Relaxed structures: Fm-3m RbF(100) on F-43m GaSb(100)

5 cells of RbF(100) on 4 of GaSb(100), with [031] along [01-1]; the film is strained by −2.2% and −2.2% in the plane and +1.2% along its normal. The learned potential PET-MAD placed the film on the substrate, for up to three pairs of terminations. DFT then relaxed up to 6 Å on each side of the interface, with the rest of the substrate held and the rest of the film rigid, and the same atoms of each slab alone.

The interface (35 F, 32 Ga, 35 Rb and 32 Sb atoms), relaxed in r2SCAN+rVV10:
134
Lattice="0 8.6404 0 -8.6404 0 0 0 0 56" pbc="T T F"
Ga -8.632 -0.001 6.893
Ga -4.312 4.32 6.893
Sb -6.141 0 7.008
Sb -2.484 0.003 7.012
Sb -6.805 4.323 7.012
Sb -1.821 4.32 7.008
Ga -6.482 2.159 8.615
Ga -2.161 2.16 8.618
Ga -6.481 6.48 8.618
Ga -2.162 6.48 8.615
Sb -4.321 2.171 10.189
Sb 0 2.151 10.189
Sb -4.32 6.472 10.189
Sb -0.001 6.491 10.189
Ga -4.32 0 11.708
Ga 0 0 11.708
Ga -4.32 4.32 11.708
Ga 0 4.32 11.708
Sb -6.48 0 13.235
Sb -2.16 0 13.235
Sb -6.48 4.32 13.235
Sb -2.16 4.32 13.235
Ga -6.48 2.16 14.763
Ga -2.16 2.16 14.763
Ga -6.48 6.48 14.763
Ga -2.16 6.48 14.763
Sb -4.32 2.16 16.29
Sb 0 2.16 16.29
Sb -4.32 6.48 16.29
Sb 0 6.48 16.29
Ga -4.32 0 17.818
Ga 0 0 17.818
Ga -4.32 4.32 17.818
Ga 0 4.32 17.818
Sb -6.48 0 19.345
Sb -2.16 0 19.345
Sb -6.48 4.32 19.345
Sb -2.16 4.32 19.345
Ga -6.48 2.16 20.872
Ga -2.16 2.16 20.872
Ga -6.48 6.48 20.872
Ga -2.16 6.48 20.872
Sb -4.32 2.16 22.4
Sb 0 2.16 22.4
Sb -4.32 6.48 22.4
Sb 0 6.48 22.4
Ga -4.32 0 23.927
Ga 0 0 23.927
Ga -4.32 4.32 23.927
Ga 0 4.32 23.927
Sb -6.465 0.038 25.466
Sb -2.173 0.026 25.451
Sb -6.494 4.285 25.467
Sb -2.146 4.295 25.45
Ga -6.478 6.482 26.93
Ga -2.161 6.48 26.942
Ga -2.156 2.162 27.047
Ga -6.474 2.161 27.09
Sb -4.34 6.058 28.499
Sb -8.621 6.907 28.493
Sb -0.016 1.925 28.703
Sb -4.293 2.398 28.706
Ga -0.402 4.473 29.206
Ga -3.893 8.491 29.202
F -1.1 4.655 31.075
F -3.154 8.318 31.053
Rb -2.121 2.164 31.826
Rb -5.75 0.507 32.035
Rb -7.114 3.846 32.011
Rb -3.869 5.557 31.959
Rb -0.349 7.435 31.958
F -6.433 6.496 32.343
F -8.255 1.356 32.453
F -4.613 2.999 32.456
F -3.756 5.693 34.884
F -0.445 7.306 34.886
F -5.526 0.444 34.961
Rb -8.14 1.286 35.048
F -2.103 2.178 34.967
Rb -4.703 3.075 35.05
F -7.315 3.913 34.96
Rb -1.229 4.719 34.973
Rb -6.421 6.497 34.988
Rb -2.971 8.278 34.982
Rb -5.557 0.452 37.8
F -8.149 1.316 37.8
Rb -2.1 2.18 37.8
F -4.693 3.044 37.8
Rb -7.285 3.908 37.8
F -1.236 4.772 37.8
Rb -3.829 5.636 37.8
F -6.421 6.5 37.8
Rb -0.372 7.364 37.8
F -2.965 8.229 37.8
F -5.557 0.452 40.627
Rb -8.149 1.316 40.627
F -2.1 2.18 40.627
Rb -4.693 3.044 40.627
F -7.285 3.908 40.627
Rb -1.236 4.772 40.627
F -3.829 5.636 40.627
Rb -6.421 6.5 40.627
F -0.372 7.364 40.627
Rb -2.965 8.229 40.627
Rb -5.557 0.452 43.453
F -8.149 1.316 43.453
Rb -2.1 2.18 43.453
F -4.693 3.044 43.453
Rb -7.285 3.908 43.453
F -1.236 4.772 43.453
Rb -3.829 5.636 43.453
F -6.421 6.5 43.453
Rb -0.372 7.364 43.453
F -2.965 8.229 43.453
F -5.554 0.459 46.309
Rb -8.141 1.324 46.275
F -2.098 2.187 46.309
Rb -4.685 3.052 46.275
F -7.282 3.915 46.309
Rb -1.229 4.78 46.275
F -3.826 5.644 46.309
Rb -6.413 6.509 46.275
F -0.37 7.372 46.309
Rb -2.957 8.236 46.275
Rb -5.558 0.454 49.115
F -8.152 1.318 49.053
Rb -2.102 2.182 49.115
F -4.696 3.046 49.053
Rb -7.286 3.91 49.115
F -1.24 4.774 49.053
Rb -3.83 5.638 49.115
F -6.424 6.502 49.053
Rb -0.374 7.366 49.115
F -2.968 8.23 49.053

The strained slab of Fm-3m RbF(100) alone (35 F and 35 Rb atoms), relaxed in r2SCAN+rVV10:
70
Lattice="0 8.6404 0 -8.6404 0 0 0 0 30.24" pbc="T T F"
Rb -5.551 0.467 6.631
Rb -2.095 2.195 6.631
Rb -7.279 3.923 6.631
Rb -3.823 5.651 6.631
Rb -0.367 7.379 6.631
F -8.145 1.331 6.693
F -4.689 3.059 6.693
F -1.232 4.787 6.693
F -6.417 6.515 6.693
F -2.961 8.243 6.693
F -5.553 0.467 9.443
F -2.097 2.195 9.443
F -7.281 3.923 9.443
F -3.825 5.651 9.443
F -0.369 7.379 9.443
Rb -8.143 1.33 9.474
Rb -4.686 3.058 9.474
Rb -1.23 4.787 9.474
Rb -6.415 6.515 9.474
Rb -2.958 8.243 9.474
Rb -5.55 0.465 12.294
F -8.142 1.329 12.294
Rb -2.093 2.193 12.294
F -4.686 3.057 12.294
Rb -7.278 3.921 12.294
F -1.229 4.785 12.294
Rb -3.822 5.649 12.294
F -6.414 6.513 12.294
Rb -0.365 7.378 12.294
F -2.957 8.242 12.294
F -5.55 0.465 15.121
Rb -8.142 1.329 15.121
F -2.093 2.193 15.121
Rb -4.686 3.057 15.121
F -7.278 3.921 15.121
Rb -1.229 4.785 15.121
F -3.822 5.649 15.121
Rb -6.414 6.513 15.121
F -0.365 7.378 15.121
Rb -2.957 8.242 15.121
Rb -5.55 0.465 17.947
F -8.142 1.329 17.947
Rb -2.093 2.193 17.947
F -4.686 3.057 17.947
Rb -7.278 3.921 17.947
F -1.229 4.785 17.947
Rb -3.822 5.649 17.947
F -6.414 6.513 17.947
Rb -0.365 7.378 17.947
F -2.957 8.242 17.947
F -5.547 0.472 20.803
Rb -8.134 1.337 20.769
F -2.091 2.2 20.803
Rb -4.678 3.065 20.769
F -7.275 3.929 20.803
Rb -1.222 4.793 20.769
F -3.819 5.657 20.803
Rb -6.406 6.522 20.769
F -0.363 7.385 20.803
Rb -2.95 8.25 20.769
F -8.145 1.331 23.547
F -4.689 3.059 23.547
F -1.233 4.787 23.547
F -6.417 6.515 23.547
F -2.961 8.243 23.547
Rb -5.551 0.467 23.609
Rb -2.095 2.195 23.609
Rb -7.279 3.923 23.609
Rb -3.823 5.651 23.609
Rb -0.367 7.379 23.609

The interface (35 F, 32 Ga, 35 Rb and 32 Sb atoms), relaxed in r2SCAN+rVV10:
134
Lattice="0 8.6404 0 -8.6404 0 0 0 0 60.48" pbc="T T F"
Sb -2.249 0.001 7.562
Sb -6.569 4.321 7.562
Ga -6.476 2.728 9.547
Ga -2.156 7.048 9.547
Ga -2.153 1.584 9.55
Ga -6.473 5.904 9.55
Sb -8.637 2.159 10.971
Sb -4.316 2.17 10.967
Sb -8.636 6.491 10.967
Sb -4.317 6.479 10.971
Ga -8.618 0.004 12.523
Ga -4.343 0.006 12.512
Ga -4.298 4.324 12.523
Ga -0.023 4.326 12.512
Sb -6.48 0 14.052
Sb -2.16 0 14.052
Sb -6.48 4.32 14.052
Sb -2.16 4.32 14.052
Ga -6.48 2.16 15.579
Ga -2.16 2.16 15.579
Ga -6.48 6.48 15.579
Ga -2.16 6.48 15.579
Sb -4.32 2.16 17.106
Sb 0 2.16 17.106
Sb -4.32 6.48 17.106
Sb 0 6.48 17.106
Ga -4.32 0 18.634
Ga 0 0 18.634
Ga -4.32 4.32 18.634
Ga 0 4.32 18.634
Sb -6.48 0 20.161
Sb -2.16 0 20.161
Sb -6.48 4.32 20.161
Sb -2.16 4.32 20.161
Ga -6.48 2.16 21.689
Ga -2.16 2.16 21.689
Ga -6.48 6.48 21.689
Ga -2.16 6.48 21.689
Sb -4.32 2.16 23.216
Sb 0 2.16 23.216
Sb -4.32 6.48 23.216
Sb 0 6.48 23.216
Ga -4.32 0 24.744
Ga 0 0 24.744
Ga -4.32 4.32 24.744
Ga 0 4.32 24.744
Sb -6.48 0 26.271
Sb -2.16 0 26.271
Sb -6.48 4.32 26.271
Sb -2.16 4.32 26.271
Ga -6.462 2.163 27.805
Ga -2.183 2.154 27.819
Ga -6.464 6.455 27.825
Ga -2.182 6.505 27.813
Sb -8.634 2.167 29.316
Sb -4.332 2.155 29.393
Sb -4.315 6.496 29.422
Sb -0.012 6.495 29.359
Ga -8.119 0.032 30.791
Ga -5.039 0.023 30.839
Ga -3.661 4.306 30.81
Ga -0.515 4.312 30.773
Sb -2.042 3.717 32.704
Sb -6.64 0.399 32.813
F -7.694 0.338 35.703
Rb -8.606 6.367 35.726
Rb -1.701 1.173 35.8
Rb -6.867 2.947 35.815
F -0.865 3.768 35.799
F -4.285 2.05 35.951
Rb -3.464 4.67 35.981
F -6.04 5.52 36.001
F -2.525 7.234 35.992
Rb -5.094 8.07 35.979
Rb -7.751 0.312 38.638
F -1.683 1.201 38.636
F -6.89 2.892 38.644
F -8.609 6.374 38.625
Rb -4.286 2.049 38.718
Rb -0.827 3.789 38.657
F -3.422 4.647 38.725
Rb -6.036 5.493 38.736
Rb -2.545 7.246 38.734
F -5.16 8.093 38.721
F -7.739 0.318 41.511
Rb -1.69 1.182 41.511
F -4.282 2.046 41.511
Rb -6.875 2.91 41.511
F -0.826 3.774 41.511
Rb -3.418 4.639 41.511
F -6.011 5.503 41.511
Rb -8.603 6.367 41.511
F -2.554 7.231 41.511
Rb -5.146 8.095 41.511
Rb -7.739 0.318 44.338
F -1.69 1.182 44.338
Rb -4.282 2.046 44.338
F -6.875 2.91 44.338
Rb -0.826 3.774 44.338
F -3.418 4.639 44.338
Rb -6.011 5.503 44.338
F -8.603 6.367 44.338
Rb -2.554 7.231 44.338
F -5.146 8.095 44.338
F -7.739 0.318 47.165
Rb -1.69 1.182 47.165
F -4.282 2.046 47.165
Rb -6.875 2.91 47.165
F -0.826 3.774 47.165
Rb -3.418 4.639 47.165
F -6.011 5.503 47.165
Rb -8.603 6.367 47.165
F -2.554 7.231 47.165
Rb -5.146 8.095 47.165
Rb -7.731 0.326 49.986
F -1.688 1.189 50.02
Rb -4.275 2.054 49.986
F -6.872 2.917 50.02
Rb -0.819 3.782 49.986
F -3.416 4.646 50.02
Rb -6.003 5.511 49.986
F -8.6 6.374 50.02
Rb -2.547 7.239 49.986
F -5.144 8.102 50.02
F -7.742 0.32 52.765
Rb -1.691 1.184 52.826
F -4.286 2.048 52.765
Rb -6.876 2.912 52.826
F -0.829 3.776 52.765
Rb -3.42 4.64 52.826
F -6.014 5.504 52.765
Rb -8.604 6.368 52.826
F -2.558 7.232 52.765
Rb -5.148 8.097 52.826
